Relaxed structures from a DFT study of an adlayer of N(CH3)3 on Rh(111)

They can include metastable forms and reference structures, such as a clean host or a free molecule. Learned potentials proposed many of the starting structures, and made any amorphous part.

A slab (C3H9NRh64), relaxed in rev-vdW-DF2 with the first 32 atoms held:
77
Lattice="10.7803 0 0 -5.3901 9.336 0 0 0 25" pbc="T T F"
Rh 0 1.556 6
Rh 2.695 1.556 6
Rh 5.39 1.556 6
Rh 8.085 1.556 6
Rh -1.347 3.89 6
Rh 1.347 3.89 6
Rh 4.043 3.89 6
Rh 6.738 3.89 6
Rh -2.695 6.224 6
Rh 0 6.224 6
Rh 2.695 6.224 6
Rh 5.39 6.224 6
Rh -4.043 8.558 6
Rh -1.348 8.558 6
Rh 1.348 8.558 6
Rh 4.043 8.558 6
Rh 1.347 0.778 8.2
Rh 4.043 0.778 8.2
Rh 6.738 0.778 8.2
Rh 9.433 0.778 8.2
Rh 0 3.112 8.2
Rh 2.695 3.112 8.2
Rh 5.39 3.112 8.2
Rh 8.085 3.112 8.2
Rh -1.347 5.446 8.2
Rh 1.347 5.446 8.2
Rh 4.043 5.446 8.2
Rh 6.738 5.446 8.2
Rh -2.695 7.78 8.2
Rh 0 7.78 8.2
Rh 2.695 7.78 8.2
Rh 5.39 7.78 8.2
Rh 2.688 0.003 10.364
Rh 5.385 0.003 10.365
Rh 8.082 0.006 10.363
Rh 10.772 0.007 10.364
Rh 1.339 2.339 10.36
Rh 4.037 2.338 10.364
Rh 6.735 2.338 10.36
Rh -1.353 2.352 10.389
Rh -2.689 4.665 10.388
Rh -0.018 4.663 10.389
Rh 2.685 4.672 10.364
Rh 5.389 4.671 10.364
Rh -1.352 7.003 10.36
Rh 1.34 7.002 10.364
Rh 4.037 7.005 10.364
Rh 6.734 7.001 10.364
Rh 0 1.546 12.522
Rh 8.07 1.549 12.519
Rh 2.691 1.558 12.53
Rh 5.379 1.558 12.529
Rh 1.357 3.895 12.522
Rh 4.034 3.896 12.532
Rh 6.712 3.896 12.522
Rh -2.713 6.244 12.522
Rh -0.001 6.24 12.519
Rh 2.69 6.231 12.533
Rh 5.377 6.232 12.533
Rh -4.052 8.562 12.532
Rh -1.355 8.567 12.529
Rh 1.34 8.563 12.535
Rh 4.034 8.559 12.533
Rh -1.354 3.894 12.702
N -1.361 3.899 14.929
H -0.212 2.121 15.095
H 8.146 2.21 15.103
H 0.739 3.64 15.103
H 7.306 3.793 15.09
H -2.185 5.848 15.098
H -0.395 5.782 15.092
C -0.187 3.161 15.456
C 8.193 3.252 15.454
C -1.308 5.285 15.453
H -0.208 3.169 16.563
H 8.207 3.27 16.561
H -1.305 5.265 16.56

A slab (C3H9NRh64), relaxed in rev-vdW-DF2 with the first 32 atoms held:
77
Lattice="10.7803 0 0 -5.3901 9.336 0 0 0 25" pbc="T T F"
Rh 0 1.556 6
Rh 2.695 1.556 6
Rh 5.39 1.556 6
Rh 8.085 1.556 6
Rh -1.347 3.89 6
Rh 1.347 3.89 6
Rh 4.043 3.89 6
Rh 6.738 3.89 6
Rh -2.695 6.224 6
Rh 0 6.224 6
Rh 2.695 6.224 6
Rh 5.39 6.224 6
Rh -4.043 8.558 6
Rh -1.348 8.558 6
Rh 1.348 8.558 6
Rh 4.043 8.558 6
Rh 1.347 0.778 8.2
Rh 4.043 0.778 8.2
Rh 6.738 0.778 8.2
Rh 9.433 0.778 8.2
Rh 0 3.112 8.2
Rh 2.695 3.112 8.2
Rh 5.39 3.112 8.2
Rh 8.085 3.112 8.2
Rh -1.347 5.446 8.2
Rh 1.347 5.446 8.2
Rh 4.043 5.446 8.2
Rh 6.738 5.446 8.2
Rh -2.695 7.78 8.2
Rh 0 7.78 8.2
Rh 2.695 7.78 8.2
Rh 5.39 7.78 8.2
Rh 2.692 0 10.363
Rh 5.385 0 10.362
Rh 8.079 0.001 10.363
Rh 10.775 0.003 10.361
Rh -1.351 2.34 10.363
Rh 1.34 2.34 10.363
Rh 4.037 2.338 10.365
Rh 6.732 2.338 10.365
Rh -2.697 4.673 10.362
Rh -0.005 4.686 10.389
Rh 2.686 4.673 10.361
Rh 5.384 4.671 10.365
Rh -4.044 7.005 10.363
Rh -1.342 6.999 10.389
Rh 1.33 6.998 10.389
Rh 4.034 7.006 10.363
Rh -0.008 1.558 12.53
Rh 2.685 1.561 12.531
Rh 5.383 1.565 12.532
Rh 8.078 1.56 12.535
Rh -1.367 3.885 12.519
Rh 1.353 3.881 12.523
Rh 4.038 3.892 12.534
Rh 6.726 3.892 12.532
Rh -2.722 6.224 12.523
Rh 2.705 6.224 12.522
Rh 5.381 6.23 12.531
Rh -4.055 8.565 12.53
Rh -1.361 8.581 12.523
Rh 1.342 8.577 12.519
Rh 4.037 8.564 12.53
Rh -0.006 6.228 12.7
N -0.013 6.233 14.93
H -0.97 4.345 15.095
H 0.821 4.289 15.104
H 2.1 6.349 15.097
H -2.115 6.483 15.098
H 1.253 7.928 15.101
H -1.17 8.005 15.09
C -0.059 4.848 15.457
C 1.209 6.887 15.456
C -1.192 6.966 15.452
H -0.065 4.87 16.564
H 1.191 6.875 16.563
H -1.173 6.961 16.559

A slab (C6H18N2Rh64), relaxed in rev-vdW-DF2 with the first 32 atoms held:
90
Lattice="10.7803 0 0 -5.3901 9.336 0 0 0 25" pbc="T T F"
Rh 0 1.556 6
Rh 2.695 1.556 6
Rh 5.39 1.556 6
Rh 8.085 1.556 6
Rh -1.347 3.89 6
Rh 1.347 3.89 6
Rh 4.043 3.89 6
Rh 6.738 3.89 6
Rh -2.695 6.224 6
Rh 0 6.224 6
Rh 2.695 6.224 6
Rh 5.39 6.224 6
Rh -4.043 8.558 6
Rh -1.348 8.558 6
Rh 1.348 8.558 6
Rh 4.043 8.558 6
Rh 1.347 0.778 8.2
Rh 4.043 0.778 8.2
Rh 6.738 0.778 8.2
Rh 9.433 0.778 8.2
Rh 0 3.112 8.2
Rh 2.695 3.112 8.2
Rh 5.39 3.112 8.2
Rh 8.085 3.112 8.2
Rh -1.347 5.446 8.2
Rh 1.347 5.446 8.2
Rh 4.043 5.446 8.2
Rh 6.738 5.446 8.2
Rh -2.695 7.78 8.2
Rh 0 7.78 8.2
Rh 2.695 7.78 8.2
Rh 5.39 7.78 8.2
Rh -0.006 0.01 10.359
Rh 2.685 0.007 10.36
Rh 5.385 0.003 10.353
Rh 8.08 0.016 10.384
Rh 4.036 2.34 10.352
Rh 6.739 2.331 10.382
Rh 9.412 2.328 10.398
Rh 1.335 2.353 10.392
Rh -2.694 4.667 10.361
Rh 0.005 4.658 10.391
Rh 2.681 4.665 10.377
Rh 5.387 4.671 10.356
Rh -4.046 7.006 10.36
Rh -1.351 6.999 10.36
Rh 1.344 7.003 10.355
Rh 4.037 7.008 10.357
Rh 2.696 1.547 12.518
Rh -0.007 1.557 12.523
Rh 5.356 1.557 12.511
Rh -1.366 3.895 12.523
Rh 4.058 3.893 12.51
Rh 6.721 3.912 12.517
Rh -2.703 6.232 12.53
Rh -0.018 6.24 12.526
Rh 2.693 6.246 12.506
Rh 5.386 6.234 12.526
Rh 1.329 8.547 12.507
Rh -4.05 8.561 12.532
Rh -1.365 8.556 12.524
Rh 4.048 8.554 12.525
Rh 8.046 1.547 12.709
Rh 1.372 3.906 12.703
H 5.787 0.852 15.006
N 7.824 1.448 14.964
N 1.574 4.009 14.962
H 3.609 4.609 15.02
H 2.428 5.952 15
H 1.577 8.842 14.99
H 2.879 2.353 15.11
H 6.52 3.106 15.102
H -0.875 1.648 15.231
H 1.151 1.941 15.186
H 8.248 3.515 15.2
H -0.509 3.805 15.209
H 0.073 5.485 15.177
H 3.93 9.305 15.189
C 6.76 0.512 15.393
C 2.633 4.945 15.402
C 1.903 2.672 15.507
C 7.491 2.784 15.509
C 0.295 4.471 15.541
C 9.097 0.983 15.554
H 6.727 0.467 16.5
H 2.659 4.987 16.509
H 1.945 2.715 16.614
H 7.436 2.737 16.615
H 0.356 4.471 16.648
H 9.025 0.98 16.66

A slab (C6H18N2Rh64), relaxed in rev-vdW-DF2 with the first 32 atoms held:
90
Lattice="10.7803 0 0 -5.3901 9.336 0 0 0 25" pbc="T T F"
Rh 0 1.556 6
Rh 2.695 1.556 6
Rh 5.39 1.556 6
Rh 8.085 1.556 6
Rh -1.347 3.89 6
Rh 1.347 3.89 6
Rh 4.043 3.89 6
Rh 6.738 3.89 6
Rh -2.695 6.224 6
Rh 0 6.224 6
Rh 2.695 6.224 6
Rh 5.39 6.224 6
Rh -4.043 8.558 6
Rh -1.348 8.558 6
Rh 1.348 8.558 6
Rh 4.043 8.558 6
Rh 1.347 0.778 8.2
Rh 4.043 0.778 8.2
Rh 6.738 0.778 8.2
Rh 9.433 0.778 8.2
Rh 0 3.112 8.2
Rh 2.695 3.112 8.2
Rh 5.39 3.112 8.2
Rh 8.085 3.112 8.2
Rh -1.347 5.446 8.2
Rh 1.347 5.446 8.2
Rh 4.043 5.446 8.2
Rh 6.738 5.446 8.2
Rh -2.695 7.78 8.2
Rh 0 7.78 8.2
Rh 2.695 7.78 8.2
Rh 5.39 7.78 8.2
Rh 5.382 0.004 10.36
Rh 8.081 0.005 10.357
Rh 10.774 0.001 10.356
Rh -1.353 2.349 10.384
Rh 1.342 2.337 10.353
Rh 4.04 2.341 10.36
Rh 6.732 2.344 10.361
Rh -2.687 4.664 10.396
Rh -0.015 4.664 10.383
Rh 2.691 4.674 10.353
Rh 5.394 4.687 10.392
Rh -1.359 7.002 10.361
Rh 1.341 7.005 10.356
Rh 4.046 7 10.377
Rh 6.721 6.989 10.393
Rh -2.702 9.334 10.36
Rh 0.007 1.541 12.511
Rh 2.696 1.554 12.529
Rh 5.381 1.559 12.531
Rh 8.065 1.557 12.519
Rh 1.365 3.89 12.51
Rh 4.027 3.885 12.515
Rh 6.729 3.889 12.527
Rh -2.696 6.231 12.527
Rh -0.006 6.241 12.514
Rh 2.661 6.228 12.511
Rh -4.045 8.57 12.52
Rh -1.356 8.565 12.531
Rh 1.332 8.568 12.53
Rh 4.024 8.584 12.511
Rh -1.322 3.879 12.709
Rh 5.351 6.243 12.704
H -0.265 1.836 14.997
H 0.916 3.18 15.016
N -1.12 3.779 14.969
N 5.133 6.351 14.968
H 3.099 6.957 15.013
H 4.284 8.297 14.997
H 3.822 4.699 15.115
H 0.184 5.436 15.113
H 8.163 2.299 15.189
H 7.576 3.978 15.222
H 5.549 4.283 15.197
H -1.544 5.845 15.201
H 7.215 6.144 15.224
H -4.145 7.825 15.187
C -0.058 2.842 15.401
C 4.074 7.291 15.399
C 4.798 5.016 15.514
C -0.789 5.115 15.515
C 8.384 3.314 15.552
C 6.41 6.812 15.552
H -0.028 2.796 16.508
H 4.042 7.336 16.507
H -0.741 5.069 16.621
H 4.752 5.061 16.621
H 8.448 3.314 16.659
H 6.345 6.814 16.659

A slab (C6H18N2Rh64), relaxed in rev-vdW-DF2 with the first 32 atoms held:
90
Lattice="10.7803 0 0 -5.3901 9.336 0 0 0 25" pbc="T T F"
Rh 0 1.556 6
Rh 2.695 1.556 6
Rh 5.39 1.556 6
Rh 8.085 1.556 6
Rh -1.347 3.89 6
Rh 1.347 3.89 6
Rh 4.043 3.89 6
Rh 6.738 3.89 6
Rh -2.695 6.224 6
Rh 0 6.224 6
Rh 2.695 6.224 6
Rh 5.39 6.224 6
Rh -4.043 8.558 6
Rh -1.348 8.558 6
Rh 1.348 8.558 6
Rh 4.043 8.558 6
Rh 1.347 0.778 8.2
Rh 4.043 0.778 8.2
Rh 6.738 0.778 8.2
Rh 9.433 0.778 8.2
Rh 0 3.112 8.2
Rh 2.695 3.112 8.2
Rh 5.39 3.112 8.2
Rh 8.085 3.112 8.2
Rh -1.347 5.446 8.2
Rh 1.347 5.446 8.2
Rh 4.043 5.446 8.2
Rh 6.738 5.446 8.2
Rh -2.695 7.78 8.2
Rh 0 7.78 8.2
Rh 2.695 7.78 8.2
Rh 5.39 7.78 8.2
Rh 2.692 0.005 10.36
Rh 8.081 0.001 10.355
Rh 10.774 0.006 10.358
Rh -1.353 2.35 10.384
Rh 1.342 2.344 10.359
Rh 4.033 2.341 10.36
Rh 6.732 2.336 10.353
Rh -2.693 4.665 10.381
Rh -0.021 4.662 10.399
Rh 2.682 4.687 10.393
Rh 5.384 4.674 10.352
Rh -1.346 7.001 10.361
Rh 1.353 6.992 10.392
Rh 4.029 6.999 10.377
Rh 6.734 7.005 10.356
Rh -0.003 9.333 10.36
Rh 8.066 1.545 12.507
Rh 0.005 1.552 12.526
Rh 2.688 1.559 12.532
Rh 5.373 1.554 12.524
Rh 1.34 3.891 12.524
Rh 4.043 3.881 12.518
Rh 6.704 3.891 12.511
Rh -2.711 6.246 12.518
Rh -0.018 6.229 12.524
Rh 5.405 6.227 12.51
Rh -4.046 8.568 12.526
Rh -1.356 8.566 12.531
Rh 1.33 8.574 12.527
Rh 4.041 8.58 12.507
Rh -1.387 3.881 12.709
Rh 2.72 6.24 12.703
H 8.294 1.85 14.994
H 7.124 3.204 15.004
N -1.615 3.785 14.968
N 2.923 6.343 14.965
H 4.964 6.925 15.016
H 3.793 8.278 15.002
H 4.215 4.676 15.114
H -2.905 5.454 15.103
H -0.129 2.295 15.192
H 0.468 3.971 15.239
H 2.484 4.278 15.186
H -1.174 5.848 15.201
H 0.839 6.156 15.215
H 1.436 7.832 15.181
C 8.093 2.858 15.394
C 3.992 7.269 15.401
C 3.241 5.003 15.509
C -1.937 5.124 15.511
C 1.65 6.816 15.546
C -0.346 3.31 15.558
H 8.056 2.815 16.502
H 4.022 7.309 16.509
H 3.282 5.044 16.616
H -1.992 5.08 16.617
H -0.419 3.304 16.664
H 1.712 6.817 16.653

A slab (C6H18N2Rh64), relaxed in rev-vdW-DF2 with the first 32 atoms held:
90
Lattice="10.7803 0 0 -5.3901 9.336 0 0 0 25" pbc="T T F"
Rh 0 1.556 6
Rh 2.695 1.556 6
Rh 5.39 1.556 6
Rh 8.085 1.556 6
Rh -1.347 3.89 6
Rh 1.347 3.89 6
Rh 4.043 3.89 6
Rh 6.738 3.89 6
Rh -2.695 6.224 6
Rh 0 6.224 6
Rh 2.695 6.224 6
Rh 5.39 6.224 6
Rh -4.043 8.558 6
Rh -1.348 8.558 6
Rh 1.348 8.558 6
Rh 4.043 8.558 6
Rh 1.347 0.778 8.2
Rh 4.043 0.778 8.2
Rh 6.738 0.778 8.2
Rh 9.433 0.778 8.2
Rh 0 3.112 8.2
Rh 2.695 3.112 8.2
Rh 5.39 3.112 8.2
Rh 8.085 3.112 8.2
Rh -1.347 5.446 8.2
Rh 1.347 5.446 8.2
Rh 4.043 5.446 8.2
Rh 6.738 5.446 8.2
Rh -2.695 7.78 8.2
Rh 0 7.78 8.2
Rh 2.695 7.78 8.2
Rh 5.39 7.78 8.2
Rh 2.69 0.016 10.384
Rh 5.384 0.01 10.359
Rh 8.075 0.007 10.36
Rh 10.775 0.002 10.353
Rh 1.349 2.331 10.381
Rh 4.021 2.328 10.399
Rh 9.426 2.34 10.352
Rh 6.725 2.353 10.392
Rh -0.004 4.671 10.356
Rh 2.696 4.667 10.361
Rh 5.395 4.658 10.392
Rh 8.071 4.665 10.377
Rh -1.353 7.008 10.358
Rh 1.344 7.007 10.36
Rh 4.04 6.999 10.36
Rh 6.734 7.003 10.356
Rh 8.085 1.547 12.518
Rh -0.034 1.557 12.51
Rh 5.382 1.557 12.524
Rh -1.333 3.893 12.51
Rh 1.331 3.912 12.517
Rh 4.025 3.895 12.524
Rh -2.697 6.246 12.507
Rh -0.004 6.234 12.526
Rh 2.687 6.232 12.531
Rh 5.373 6.24 12.527
Rh -4.061 8.547 12.507
Rh -1.343 8.555 12.526
Rh 1.34 8.561 12.532
Rh 4.025 8.556 12.524
Rh 2.655 1.548 12.709
Rh 6.762 3.906 12.702
H 0.384 0.857 15.001
N 2.421 1.455 14.969
N 6.965 4.006 14.964
H -1.766 4.554 15.015
H -2.913 5.926 15.003
H -3.824 8.849 14.995
H 8.231 2.319 15.116
H 1.118 3.116 15.096
H 4.498 1.665 15.248
H 6.495 1.947 15.182
H 2.847 3.521 15.204
H 4.875 3.857 15.211
H 5.504 5.521 15.179
H -1.469 9.318 15.198
C 1.356 0.52 15.394
C -2.732 4.914 15.401
C 7.26 2.661 15.508
C 2.086 2.793 15.509
C 5.698 4.501 15.543
C 3.692 0.994 15.564
H 1.316 0.477 16.502
H -2.7 4.952 16.509
H 2.025 2.748 16.616
H 7.298 2.7 16.616
H 3.615 0.987 16.67
H 5.759 4.5 16.651

A slab (C9H27N3Rh64), relaxed in rev-vdW-DF2 with the first 32 atoms held:
103
Lattice="10.7803 0 0 -5.3901 9.336 0 0 0 25" pbc="T T F"
Rh 0 1.556 6
Rh 2.695 1.556 6
Rh 5.39 1.556 6
Rh 8.085 1.556 6
Rh -1.347 3.89 6
Rh 1.347 3.89 6
Rh 4.043 3.89 6
Rh 6.738 3.89 6
Rh -2.695 6.224 6
Rh 0 6.224 6
Rh 2.695 6.224 6
Rh 5.39 6.224 6
Rh -4.043 8.558 6
Rh -1.348 8.558 6
Rh 1.348 8.558 6
Rh 4.043 8.558 6
Rh 1.347 0.778 8.2
Rh 4.043 0.778 8.2
Rh 6.738 0.778 8.2
Rh 9.433 0.778 8.2
Rh 0 3.112 8.2
Rh 2.695 3.112 8.2
Rh 5.39 3.112 8.2
Rh 8.085 3.112 8.2
Rh -1.347 5.446 8.2
Rh 1.347 5.446 8.2
Rh 4.043 5.446 8.2
Rh 6.738 5.446 8.2
Rh -2.695 7.78 8.2
Rh 0 7.78 8.2
Rh 2.695 7.78 8.2
Rh 5.39 7.78 8.2
Rh 1.342 2.334 10.343
Rh 6.73 2.345 10.349
Rh 9.426 2.339 10.343
Rh -0.002 4.671 10.342
Rh 5.385 0.003 10.35
Rh 8.089 0.002 10.37
Rh 4.036 2.346 10.37
Rh 2.704 4.67 10.383
Rh 5.364 4.67 10.406
Rh 8.072 4.686 10.386
Rh -1.359 6.997 10.37
Rh 1.351 7.003 10.351
Rh 4.048 7.024 10.405
Rh 6.742 6.989 10.402
Rh -2.706 9.333 10.351
Rh 5.377 9.324 10.384
Rh 2.671 1.535 12.492
Rh 5.388 1.547 12.51
Rh -0.005 1.571 12.5
Rh 8.06 1.591 12.497
Rh -1.345 3.884 12.504
Rh 1.325 3.892 12.507
Rh 6.731 3.899 12.524
Rh 0.026 6.227 12.496
Rh 2.689 6.231 12.524
Rh 5.381 6.227 12.546
Rh -4.052 8.562 12.53
Rh -1.351 8.573 12.502
Rh 1.321 8.565 12.507
Rh 4.012 3.848 12.707
Rh -2.647 6.228 12.708
Rh 4.006 8.608 12.708
H 8.176 1.521 14.891
H 2.672 1.675 14.893
H -0.107 6.168 14.896
H -0.824 1.595 15.043
H 5.052 1.751 15.034
H 1.713 3.177 15.038
N 3.813 3.46 15.011
H -0.932 4.588 15.043
N -2.223 6.267 15.01
H -1.36 8.194 15.031
H 1.655 8.757 15.027
N 3.755 8.973 15.013
H 5.908 3.3 15.222
H 2.565 7.241 15.223
H -3.129 8.164 15.215
H 7.525 4.478 15.337
H 2.776 5.248 15.332
H -4.96 8.972 15.342
C 9.055 1.063 15.384
C 2.625 2.666 15.382
H 4.55 5.393 15.374
C -0.944 5.634 15.385
H 6.513 5.941 15.366
H 5.056 7.365 15.376
C 5.006 2.748 15.506
C -2.201 7.657 15.502
C 2.539 8.3 15.504
C 3.703 4.768 15.673
C 7.477 5.522 15.672
C 4.939 8.411 15.678
H 8.949 1.159 16.486
H 2.592 2.53 16.485
H -0.811 5.676 16.487
H 4.954 2.635 16.61
H -2.081 7.671 16.607
H 2.463 8.403 16.608
H 3.683 4.649 16.777
H -3.196 5.571 16.776
H 4.841 8.484 16.782

A slab (C9H27N3Rh64), relaxed in rev-vdW-DF2 with the first 32 atoms held:
103
Lattice="10.7803 0 0 -5.3901 9.336 0 0 0 25" pbc="T T F"
Rh 0 1.556 6
Rh 2.695 1.556 6
Rh 5.39 1.556 6
Rh 8.085 1.556 6
Rh -1.347 3.89 6
Rh 1.347 3.89 6
Rh 4.043 3.89 6
Rh 6.738 3.89 6
Rh -2.695 6.224 6
Rh 0 6.224 6
Rh 2.695 6.224 6
Rh 5.39 6.224 6
Rh -4.043 8.558 6
Rh -1.348 8.558 6
Rh 1.348 8.558 6
Rh 4.043 8.558 6
Rh 1.347 0.778 8.2
Rh 4.043 0.778 8.2
Rh 6.738 0.778 8.2
Rh 9.433 0.778 8.2
Rh 0 3.112 8.2
Rh 2.695 3.112 8.2
Rh 5.39 3.112 8.2
Rh 8.085 3.112 8.2
Rh -1.347 5.446 8.2
Rh 1.347 5.446 8.2
Rh 4.043 5.446 8.2
Rh 6.738 5.446 8.2
Rh -2.695 7.78 8.2
Rh 0 7.78 8.2
Rh 2.695 7.78 8.2
Rh 5.39 7.78 8.2
Rh 10.776 0.004 10.344
Rh 9.419 2.338 10.349
Rh -0.007 4.672 10.347
Rh 2.695 4.661 10.345
Rh -4.044 7.006 10.348
Rh 4.038 7.002 10.343
Rh 2.7 0.02 10.392
Rh 5.406 -0.001 10.409
Rh 8.066 0.003 10.382
Rh 1.347 2.329 10.364
Rh 4.029 2.318 10.402
Rh 6.723 2.354 10.404
Rh 5.393 4.66 10.381
Rh 8.069 4.668 10.374
Rh -1.351 7.014 10.352
Rh 1.344 7.013 10.368
Rh -0.045 1.561 12.496
Rh 5.382 1.561 12.548
Rh 8.076 1.561 12.52
Rh -1.344 3.893 12.515
Rh 1.321 3.913 12.493
Rh 4.029 3.888 12.516
Rh -0.024 6.224 12.502
Rh 2.714 6.202 12.488
Rh 5.383 6.247 12.514
Rh -2.697 6.256 12.502
Rh -4.053 8.557 12.51
Rh -1.353 8.563 12.542
Rh 4.056 8.554 12.498
Rh 2.629 1.576 12.708
Rh 6.751 3.929 12.701
Rh 1.377 8.511 12.706
H 2.725 6.236 14.827
H 0.106 1.244 14.915
H 0.995 3.462 14.935
H -3.049 6.184 14.94
N 2.17 1.707 15.011
N 6.888 4.239 15.002
H 0.949 6.116 15.039
N 1.714 8.089 15.029
H 3.808 8.355 14.991
H -1.864 4.846 15.053
H 5.376 5.71 15.086
H -4.202 9.168 15.098
H 8.257 0.51 15.245
H 2.746 3.735 15.157
H 4.804 4.028 15.215
H 6.456 2.205 15.295
H 8.189 2.614 15.251
H 3.513 0.161 15.406
C 1.021 0.875 15.413
H 4.234 1.792 15.377
C 1.905 3.092 15.442
C -2.845 5.201 15.402
C 1.851 6.66 15.359
H -0.348 8.057 15.383
H 5.806 0.327 15.498
C 5.597 4.722 15.522
C 2.926 8.783 15.501
C 7.204 2.94 15.615
C 3.364 1.205 15.7
C 0.538 8.604 15.737
H 0.887 0.922 16.515
H 1.754 3.126 16.542
H -2.837 5.31 16.508
H 2.001 6.537 16.454
H 5.632 4.796 16.63
H 3.036 8.658 16.599
H 7.216 3.022 16.722
H 3.242 1.278 16.802
H 0.649 8.473 16.834

A slab (C9H27N3Rh64), relaxed in rev-vdW-DF2 with the first 32 atoms held:
103
Lattice="10.7803 0 0 -5.3901 9.336 0 0 0 25" pbc="T T F"
Rh 0 1.556 6
Rh 2.695 1.556 6
Rh 5.39 1.556 6
Rh 8.085 1.556 6
Rh -1.347 3.89 6
Rh 1.347 3.89 6
Rh 4.043 3.89 6
Rh 6.738 3.89 6
Rh -2.695 6.224 6
Rh 0 6.224 6
Rh 2.695 6.224 6
Rh 5.39 6.224 6
Rh -4.043 8.558 6
Rh -1.348 8.558 6
Rh 1.348 8.558 6
Rh 4.043 8.558 6
Rh 1.347 0.778 8.2
Rh 4.043 0.778 8.2
Rh 6.738 0.778 8.2
Rh 9.433 0.778 8.2
Rh 0 3.112 8.2
Rh 2.695 3.112 8.2
Rh 5.39 3.112 8.2
Rh 8.085 3.112 8.2
Rh -1.347 5.446 8.2
Rh 1.347 5.446 8.2
Rh 4.043 5.446 8.2
Rh 6.738 5.446 8.2
Rh -2.695 7.78 8.2
Rh 0 7.78 8.2
Rh 2.695 7.78 8.2
Rh 5.39 7.78 8.2
Rh 5.382 0.005 10.346
Rh 5.384 4.669 10.348
Rh 8.084 4.663 10.349
Rh -1.352 7.006 10.341
Rh 1.346 7.008 10.344
Rh 4.04 7.014 10.347
Rh 0.013 0.003 10.402
Rh 2.671 0.002 10.392
Rh 8.089 0.019 10.386
Rh 4.028 2.335 10.352
Rh 6.737 2.326 10.372
Rh 9.419 2.32 10.401
Rh 1.335 2.358 10.412
Rh 0.001 4.661 10.378
Rh 2.682 4.668 10.371
Rh -4.045 7.013 10.363
Rh -0.003 1.563 12.545
Rh 2.686 1.558 12.535
Rh 5.349 1.558 12.508
Rh -1.359 3.889 12.518
Rh 4.047 3.886 12.515
Rh 6.715 3.906 12.503
Rh -2.683 6.197 12.489
Rh 5.372 6.213 12.491
Rh -0.01 6.25 12.501
Rh 2.694 6.259 12.49
Rh -1.343 8.562 12.509
Rh 1.334 8.558 12.507
Rh 4.036 8.564 12.53
Rh 8.035 1.567 12.703
Rh 1.362 3.943 12.705
Rh -4.028 8.501 12.709
H -2.645 6.271 14.839
H 2.448 6.301 14.852
H 5.678 0.987 14.999
N 7.697 1.627 15.002
H 6.378 3.28 15
N 1.511 4.404 15.012
H 3.563 4.909 15.046
H 0.072 5.946 15.011
H 5.747 6.225 14.951
N -3.874 7.988 15.023
H -1.767 7.814 15.069
H 1.494 9.01 15.088
H 8.107 3.695 15.16
H -0.585 4.303 15.23
H 4.813 7.722 15.205
H 9.214 0.216 15.313
H -1.028 1.915 15.299
H 2.711 2.708 15.316
H 2.428 0.496 15.404
C 6.644 0.69 15.441
H 0.955 2.438 15.445
C 2.6 5.333 15.366
C -2.655 7.24 15.374
H 0.647 0.495 15.483
C 7.332 2.981 15.467
C 0.243 4.972 15.501
C 5.742 7.201 15.47
C 8.962 1.233 15.638
C 1.766 3.127 15.69
C -3.842 9.268 15.738
H 6.568 0.698 16.549
H 2.608 5.503 16.465
H -2.628 7.052 16.47
H 7.225 2.987 16.573
H 0.281 5.108 16.603
H 5.789 7.036 16.568
H 8.874 1.269 16.745
H 1.822 3.272 16.791
H -3.796 9.106 16.836

A slab (C9H27N3Rh64), relaxed in rev-vdW-DF2 with the first 32 atoms held:
103
Lattice="10.7803 0 0 -5.3901 9.336 0 0 0 25" pbc="T T F"
Rh 0 1.556 6
Rh 2.695 1.556 6
Rh 5.39 1.556 6
Rh 8.085 1.556 6
Rh -1.347 3.89 6
Rh 1.347 3.89 6
Rh 4.043 3.89 6
Rh 6.738 3.89 6
Rh -2.695 6.224 6
Rh 0 6.224 6
Rh 2.695 6.224 6
Rh 5.39 6.224 6
Rh -4.043 8.558 6
Rh -1.348 8.558 6
Rh 1.348 8.558 6
Rh 4.043 8.558 6
Rh 1.347 0.778 8.2
Rh 4.043 0.778 8.2
Rh 6.738 0.778 8.2
Rh 9.433 0.778 8.2
Rh 0 3.112 8.2
Rh 2.695 3.112 8.2
Rh 5.39 3.112 8.2
Rh 8.085 3.112 8.2
Rh -1.347 5.446 8.2
Rh 1.347 5.446 8.2
Rh 4.043 5.446 8.2
Rh 6.738 5.446 8.2
Rh -2.695 7.78 8.2
Rh 0 7.78 8.2
Rh 2.695 7.78 8.2
Rh 5.39 7.78 8.2
Rh 10.767 0.003 10.347
Rh 1.341 2.339 10.349
Rh 4.044 2.329 10.346
Rh -2.697 4.671 10.347
Rh 5.385 4.666 10.342
Rh 6.733 7.005 10.342
Rh 8.069 0.02 10.401
Rh 6.741 2.325 10.383
Rh 9.417 2.334 10.372
Rh -0.002 4.68 10.356
Rh 2.692 4.681 10.373
Rh -1.343 7.02 10.39
Rh 1.362 7.002 10.407
Rh 4.024 7.006 10.378
Rh -2.695 9.334 10.364
Rh -0.017 9.319 10.407
Rh 0.005 1.565 12.511
Rh 2.673 1.581 12.499
Rh 5.375 1.559 12.52
Rh -1.342 3.917 12.502
Rh 1.327 3.893 12.508
Rh 4.059 3.868 12.496
Rh 6.726 3.907 12.516
Rh -2.706 6.22 12.503
Rh -0.006 6.229 12.543
Rh 5.403 6.216 12.493
Rh -4.088 8.564 12.489
Rh 1.338 8.564 12.547
Rh 4.028 8.562 12.516
Rh 8.1 1.595 12.704
Rh 2.728 6.187 12.704
Rh -1.419 8.572 12.712
H -4.081 8.602 14.815
H -1.243 3.582 14.941
H 3.687 3.847 14.927
H 5.161 5.723 14.947
H 2.604 1.269 14.983
N 8.282 1.875 15.001
N 3.053 5.865 15.01
H -3.295 7.006 15.038
N -1.972 8.658 15.032
H -0.467 1.306 15.092
H 7.785 3.932 15.051
H 1.922 4.077 15.095
H 6.222 2.183 15.242
H 4.523 7.377 15.152
H 3.755 9.303 15.222
H 6.739 0.479 15.29
H 4.362 1.197 15.264
C 8.585 3.263 15.402
C 2.905 4.455 15.416
H 1.042 6.258 15.393
C 4.384 6.329 15.445
H -0.966 6.859 15.393
H 2.094 7.697 15.363
C -3.279 8.06 15.354
C 3.408 0.718 15.504
C 9.347 1.001 15.527
H 0.037 8.326 15.524
C 6.997 1.495 15.61
C 2.019 6.652 15.691
C -0.943 7.898 15.749
H -3.469 8.131 16.448
H 8.673 3.325 16.508
H 3.004 4.368 16.52
H 4.482 6.225 16.547
H 3.227 0.751 16.6
H 9.39 1.073 16.634
H 7.058 1.547 16.717
H 2.137 6.588 16.794
H -1.125 7.926 16.845
